Relaxed point defects in Mg2CdTe3 (Pnnm)

Each is one defect in a periodic cell, named by the atoms that it adds and removes. Nearby atoms may have rearranged, and its site needn't be the most stable one. Unless it was free, the lattice is the bulk crystal's, which may come from another functional.

Li in place of one Mg atom (Cd16LiMg31Te48, charge +1), relaxed in r2SCAN+rVV10:
96
Lattice="0 7.4658 -9.2149 0 7.4658 9.2149 23.8199 0 0" pbc="T T T"
Te 2.405 8.599 -7.511
Mg 5.271 8.349 -7.081
Te 5.374 5.593 -6.868
Mg 18.492 6.312 -6.898
Te 18.473 9.1 -6.894
Te 6.434 9.478 -4.767
Mg 1.413 8.427 -4.743
Cd 9.185 8.62 -4.655
Te 22.542 9.142 -4.66
Te 17.251 5.361 -4.589
Te 9.265 5.79 -4.595
Cd 14.566 6.282 -4.6
Mg 22.298 6.346 -4.584
Te 14.61 9.114 -4.596
Mg 17.232 10.05 -4.585
Mg 6.683 4.833 -4.538
Te 1.237 5.654 -4.493
Cd 2.798 4.701 -2.372
Mg 5.255 8.65 -2.377
Te 10.553 9.525 -2.359
Te 2.624 9.637 -2.45
Te 2.674 1.921 -2.31
Te 10.609 2.047 -2.33
Mg 13.371 2.566 -2.301
Cd 21.06 2.627 -2.262
Mg 10.501 4.855 -2.294
Te 13.242 5.368 -2.288
Te 21.094 5.461 -2.268
Te 5.339 5.849 -2.306
Mg 18.455 6.35 -2.278
Te 18.551 9.142 -2.298
Mg 13.33 10.02 -2.316
Cd 21.229 10.059 -2.325
Mg 10.475 12.328 -2.299
Te 13.222 12.826 -2.294
Cd 2.763 12.545 -2.218
Te 21.249 12.91 -2.176
Li 1.159 2.78 -0.174
Mg 1.428 8.552 -0.189
Te 1.281 5.687 -0.055
Te 6.599 9.497 -0.094
Cd 9.283 1.15 -0.021
Te 14.588 1.653 0.013
Te 22.502 1.828 -0.023
Te 6.573 2.067 -0.015
Mg 17.214 2.568 0.011
Mg 6.595 4.853 -0.03
Te 17.231 5.362 0.022
Te 9.219 5.745 0.007
Cd 14.552 6.294 0.027
Mg 22.307 6.363 0.047
Cd 9.303 8.569 -0.038
Te 14.602 9.123 -0.017
Te 22.553 9.153 0.004
Mg 17.233 10.045 -0.005
Mg 6.665 12.263 0.007
Te 17.237 12.829 0.021
Te 9.246 13.247 0.014
Cd 14.554 13.755 0.008
Mg 22.442 14.031 0.096
Te 1.56 13.672 0.387
Te 2.669 9.315 2.217
Te 10.59 2.05 2.296
Mg 13.359 2.563 2.323
Cd 21.115 2.6 2.272
Mg 10.49 4.85 2.309
Te 13.234 5.368 2.339
Te 5.383 5.826 2.305
Mg 18.468 6.319 2.328
Mg 5.42 8.644 2.267
Te 18.504 9.111 2.297
Te 10.594 9.508 2.276
Mg 13.359 10.022 2.291
Cd 21.161 10.072 2.297
Mg 10.49 12.315 2.313
Te 13.234 12.824 2.316
Te 21.157 12.911 2.281
Te 21.119 5.444 2.366
Cd 2.628 5.871 2.371
Cd 2.702 12.134 2.533
Mg 6.589 4.794 4.606
Te 9.203 5.731 4.605
Cd 14.578 6.293 4.639
Mg 1.369 8.618 4.631
Cd 9.308 8.559 4.587
Te 14.599 9.122 4.6
Te 22.478 9.227 4.634
Te 6.63 9.526 4.597
Mg 17.225 10.038 4.602
Te 17.267 5.369 4.656
Te 1.204 5.75 4.73
Mg 22.262 6.451 4.669
Te 5.429 5.829 6.932
Mg 5.329 8.637 6.878
Te 18.45 9.077 6.912
Mg 18.555 6.287 6.965

Li in place of one Mg atom (Cd16LiMg31Te48, atomic moments summing to 0.6 μB), relaxed in r2SCAN+rVV10:
96
Lattice="0 7.4658 -9.2149 0 7.4658 9.2149 23.8199 0 0" pbc="T T T"
Te 5.349 5.822 -6.906
Mg 18.522 6.289 -6.927
Mg 5.283 8.624 -6.925
Te 18.471 9.08 -6.909
Mg 6.584 4.871 -4.595
Te 17.247 5.354 -4.621
Te 1.328 5.839 -4.592
Te 9.222 5.763 -4.611
Cd 14.563 6.283 -4.617
Mg 22.384 6.334 -4.622
Cd 9.25 8.594 -4.61
Mg 1.44 8.675 -4.62
Te 14.604 9.118 -4.603
Te 22.498 9.144 -4.636
Te 6.572 9.543 -4.615
Mg 17.236 10.028 -4.6
Cd 2.674 4.77 -2.367
Te 10.6 2.041 -2.311
Mg 13.355 2.556 -2.314
Cd 21.131 2.564 -2.263
Mg 10.47 4.845 -2.309
Te 13.226 5.362 -2.312
Te 21.128 5.409 -2.325
Te 5.303 5.827 -2.303
Mg 18.495 6.309 -2.312
Mg 5.303 8.631 -2.305
Te 18.52 9.1 -2.304
Te 10.594 9.512 -2.31
Te 2.664 9.559 -2.278
Mg 13.349 10.026 -2.304
Cd 21.199 10.048 -2.313
Mg 10.462 12.317 -2.315
Cd 2.659 12.409 -2.309
Te 13.219 12.83 -2.31
Te 21.178 12.887 -2.265
Te 2.629 1.947 -2.231
Cd 9.26 1.131 -0.002
Te 14.592 1.653 -0.002
Te 22.532 1.744 -0.002
Te 6.589 2.087 0.002
Mg 17.224 2.56 -0.002
Li 1.22 2.685 -0.003
Mg 6.574 4.877 -0.001
Te 17.239 5.354 -0.007
Te 1.331 5.72 -0.002
Te 9.215 5.764 -0.008
Cd 14.557 6.283 -0.004
Mg 22.376 6.28 -0.006
Mg 1.435 8.568 0
Cd 9.265 8.594 -0.002
Te 14.606 9.116 -0.004
Te 22.519 9.094 -0.005
Te 6.584 9.54 0.001
Mg 17.24 10.026 -0.004
Mg 6.581 12.335 -0.005
Te 17.237 12.816 -0.005
Te 9.217 13.23 -0.009
Te 1.4 13.425 -0.001
Cd 14.558 13.752 -0.006
Mg 22.451 13.906 -0.002
Te 2.627 1.939 2.223
Te 10.597 2.043 2.305
Mg 13.352 2.557 2.307
Cd 21.129 2.566 2.256
Mg 10.469 4.848 2.294
Te 13.226 5.363 2.304
Te 21.127 5.409 2.314
Te 5.302 5.826 2.301
Mg 18.494 6.309 2.298
Mg 5.304 8.632 2.309
Te 18.517 9.101 2.297
Te 10.595 9.509 2.306
Te 2.663 9.558 2.278
Mg 13.35 10.024 2.297
Cd 21.199 10.045 2.306
Mg 10.463 12.314 2.296
Cd 2.661 12.407 2.305
Te 13.22 12.829 2.299
Te 21.18 12.885 2.261
Cd 2.677 4.763 2.36
Mg 6.581 4.868 4.593
Te 17.25 5.352 4.609
Te 1.323 5.829 4.586
Te 9.216 5.764 4.594
Cd 14.567 6.28 4.607
Mg 22.379 6.328 4.614
Cd 9.25 8.595 4.607
Mg 1.44 8.664 4.619
Te 14.604 9.115 4.595
Te 22.497 9.137 4.628
Te 6.574 9.545 4.617
Mg 17.235 10.03 4.594
Te 5.345 5.827 6.9
Mg 18.52 6.29 6.916
Mg 5.284 8.629 6.926
Te 18.47 9.08 6.904

Li in place of one Mg atom (Cd32LiMg63Te96, charge -1), relaxed in r2SCAN+rVV10:
192
Lattice="0 14.9316 -9.2149 0 14.9316 9.2149 23.8199 0 0" pbc="T T T"
Cd 2.613 12.393 -6.954
Cd 21.195 17.506 -6.972
Mg 10.45 12.353 -6.913
Te 13.207 12.875 -6.913
Te 21.14 12.909 -6.929
Te 5.309 13.325 -6.904
Mg 18.507 13.792 -6.917
Mg 5.267 16.128 -6.903
Te 18.495 16.579 -6.906
Te 2.661 16.976 -6.948
Te 10.605 17.011 -6.916
Mg 13.356 17.534 -6.913
Mg 1.46 8.625 -4.61
Cd 9.262 8.636 -4.608
Te 22.522 9.147 -4.611
Te 14.614 9.153 -4.608
Te 6.596 9.589 -4.607
Mg 17.252 10.052 -4.61
Mg 6.563 12.384 -4.614
Te 17.231 12.844 -4.613
Te 1.31 13.302 -4.615
Te 9.209 13.269 -4.605
Cd 14.557 13.785 -4.611
Mg 22.382 13.824 -4.617
Mg 1.472 16.118 -4.639
Cd 9.256 16.105 -4.61
Te 14.605 16.62 -4.607
Te 22.519 16.625 -4.626
Te 6.593 17.051 -4.609
Mg 17.245 17.514 -4.609
Mg 6.562 19.84 -4.611
Te 17.228 20.308 -4.61
Te 9.206 20.734 -4.605
Te 1.309 20.758 -4.618
Cd 14.554 21.249 -4.61
Mg 22.378 21.269 -4.611
Cd 2.636 4.831 -2.302
Mg 10.448 4.881 -2.302
Te 13.204 5.409 -2.304
Te 21.128 5.426 -2.306
Te 5.306 5.856 -2.302
Mg 18.502 6.317 -2.302
Mg 5.332 8.638 -2.305
Te 18.507 9.111 -2.305
Te 10.61 9.547 -2.302
Te 2.706 9.554 -2.307
Mg 13.362 10.07 -2.304
Cd 21.19 10.059 -2.303
Mg 10.454 12.349 -2.304
Cd 2.633 12.386 -2.318
Te 13.209 12.874 -2.306
Te 21.128 12.893 -2.311
Te 5.318 13.325 -2.3
Mg 18.494 13.784 -2.307
Mg 5.328 16.117 -2.305
Te 18.503 16.575 -2.304
Te 2.695 17.008 -2.298
Te 10.61 17.011 -2.305
Mg 13.359 17.535 -2.303
Cd 21.191 17.516 -2.32
Cd 2.631 19.839 -2.31
Mg 10.453 19.814 -2.304
Te 13.207 20.34 -2.305
Te 21.122 20.353 -2.304
Te 5.314 20.785 -2.301
Mg 18.492 21.251 -2.306
Mg 5.329 23.578 -2.303
Te 18.513 24.043 -2.305
Te 2.704 24.475 -2.311
Te 10.61 24.48 -2.302
Mg 13.362 25.003 -2.304
Cd 21.193 25.012 -2.302
Li 1.461 1.144 -0.002
Cd 9.23 1.177 0.002
Te 14.609 1.69 0
Te 22.578 1.723 -0.004
Te 6.569 2.116 0.002
Mg 17.253 2.578 -0.002
Mg 6.554 4.903 0.003
Te 17.228 5.374 -0.002
Te 1.334 5.846 0
Te 9.202 5.799 0.001
Cd 14.555 6.315 -0.001
Mg 22.404 6.325 -0.001
Mg 1.467 8.631 0
Cd 9.261 8.63 0.001
Te 22.525 9.143 -0.001
Te 14.612 9.152 0
Te 6.593 9.587 0.001
Mg 17.25 10.049 -0.001
Mg 6.567 12.378 0.002
Te 17.229 12.841 -0.001
Te 1.304 13.288 0
Te 9.21 13.269 0
Cd 14.554 13.784 0
Mg 22.373 13.809 -0.002
Mg 1.453 16.091 0.001
Cd 9.264 16.104 0.001
Te 14.609 16.618 0
Te 22.517 16.613 -0.002
Te 6.595 17.052 0.004
Mg 17.248 17.514 -0.002
Mg 6.568 19.843 0.002
Te 17.228 20.307 -0.001
Te 9.21 20.736 0.001
Te 1.308 20.766 0
Cd 14.553 21.25 0
Mg 22.374 21.273 -0.001
Mg 1.46 23.576 -0.001
Cd 9.257 23.572 0.001
Te 14.615 24.085 0
Te 22.519 24.071 -0.001
Te 6.591 24.529 0
Mg 17.254 24.984 -0.001
Mg 6.552 27.33 0
Te 17.232 27.775 -0.002
Te 1.314 28.246 -0.003
Te 9.205 28.202 0
Cd 14.558 28.719 -0.001
Mg 22.427 28.809 -0.006
Cd 2.635 4.826 2.301
Mg 10.449 4.881 2.304
Te 13.204 5.409 2.303
Te 21.127 5.425 2.303
Te 5.305 5.854 2.307
Mg 18.501 6.316 2.3
Mg 5.331 8.636 2.306
Te 18.508 9.109 2.303
Te 10.61 9.547 2.304
Te 2.705 9.554 2.307
Mg 13.362 10.07 2.304
Cd 21.19 10.058 2.301
Mg 10.453 12.349 2.305
Cd 2.632 12.387 2.319
Te 13.209 12.874 2.305
Te 21.128 12.892 2.306
Te 5.317 13.325 2.304
Mg 18.494 13.784 2.304
Mg 5.328 16.118 2.312
Te 18.503 16.575 2.301
Te 2.695 17.01 2.299
Te 10.608 17.012 2.307
Mg 13.357 17.535 2.303
Cd 21.19 17.517 2.316
Cd 2.633 19.841 2.309
Mg 10.453 19.814 2.305
Te 13.207 20.34 2.304
Te 21.123 20.354 2.302
Te 5.316 20.787 2.305
Mg 18.493 21.252 2.304
Mg 5.328 23.579 2.303
Te 18.514 24.045 2.302
Te 2.704 24.479 2.308
Te 10.611 24.48 2.304
Mg 13.362 25.003 2.303
Cd 21.194 25.015 2.299
Mg 1.459 8.621 4.608
Cd 9.262 8.635 4.609
Te 22.521 9.145 4.609
Te 14.613 9.153 4.607
Te 6.596 9.588 4.608
Mg 17.252 10.052 4.608
Mg 6.563 12.384 4.617
Te 17.23 12.843 4.609
Te 1.31 13.304 4.615
Te 9.209 13.269 4.606
Cd 14.556 13.785 4.61
Mg 22.383 13.824 4.612
Mg 1.473 16.12 4.639
Cd 9.254 16.105 4.614
Te 14.602 16.62 4.607
Te 22.519 16.624 4.62
Te 6.592 17.052 4.616
Mg 17.243 17.514 4.605
Mg 6.562 19.841 4.616
Te 17.228 20.309 4.608
Te 9.207 20.734 4.607
Te 1.311 20.763 4.616
Cd 14.554 21.249 4.61
Mg 22.38 21.271 4.608
Mg 10.45 12.353 6.913
Te 13.207 12.875 6.912
Te 21.137 12.906 6.92
Te 5.308 13.325 6.906
Mg 18.505 13.792 6.912
Mg 5.264 16.128 6.91
Te 18.494 16.58 6.901
Te 2.66 16.98 6.948
Te 10.604 17.011 6.919
Mg 13.354 17.535 6.914
Cd 2.613 12.387 6.95
Cd 21.193 17.507 6.965
